Relaxed structures: LuGaB2O6

In LuGaB2O6, every Ga atom was replaced by Al or In. Each began in the structure of LuGaB2O6, and the atoms and the lattice relaxed within its symmetry.

LuGaB2O6 (R-3), relaxed in OFR2 (VASP):
{"group": "R-3", "cell": {"a": 4.737, "c": 15.223}, "sites": [["B", "6c", 0, 0, 0.2406], ["Ga", "3b", 0, 0, 0.5], ["Lu", "3a", 0, 0, 0], ["O", "18f", 0.0244, 0.3045, 0.2438]]}

LuAlB2O6 (R-3), relaxed in OFR2 (VASP):
{"group": "R-3", "cell": {"a": 4.68, "c": 14.991}, "sites": [["Al", "3b", 0, 0, 0.5], ["B", "6c", 0, 0, 0.239], ["Lu", "3a", 0, 0, 0], ["O", "18f", 0.0211, 0.3891, 0.9087]]}

LuInB2O6 (R-3), relaxed in PBEsol (VASP):
{"group": "R-3", "cell": {"a": 4.886, "c": 15.787}, "sites": [["B", "6c", 0, 0, 0.2465], ["In", "3b", 0, 0, 0.5], ["Lu", "3a", 0, 0, 0], ["O", "18f", 0.003, 0.2846, 0.2481]]}

LuInB2O6 (R-3), relaxed in OFR2 (VASP):
{"group": "R-3", "cell": {"a": 4.886, "c": 15.783}, "sites": [["B", "6c", 0, 0, 0.2467], ["In", "3b", 0, 0, 0.5], ["Lu", "3a", 0, 0, 0], ["O", "18f", 0.0028, 0.7171, 0.2482]]}

LuInB2O6 (R-3), held on the lattice of LuGaB2O6, relaxed in r2SCAN (VASP):
{"group": "R-3", "cell": {"a": 4.739, "c": 15.292}, "sites": [["B", "6c", 0, 0, 0.2467], ["In", "3b", 0, 0, 0.5], ["Lu", "3a", 0, 0, 0], ["O", "18f", 0.0046, 0.2887, 0.2481]]}

LuInB2O6 (R-3), held on the lattice of LuGaB2O6, relaxed in PBEsol (VASP):
{"group": "R-3", "cell": {"a": 4.739, "c": 15.231}, "sites": [["B", "6c", 0, 0, 0.2465], ["In", "3b", 0, 0, 0.5], ["Lu", "3a", 0, 0, 0], ["O", "18f", 0.0031, 0.7142, 0.2481]]}

LuInB2O6 (R-3), held on the lattice of LuGaB2O6, relaxed in OFR2 (VASP):
{"group": "R-3", "cell": {"a": 4.737, "c": 15.223}, "sites": [["B", "6c", 0, 0, 0.2467], ["In", "3b", 0, 0, 0.5], ["Lu", "3a", 0, 0, 0], ["O", "18f", 0.0031, 0.2899, 0.2482]]}
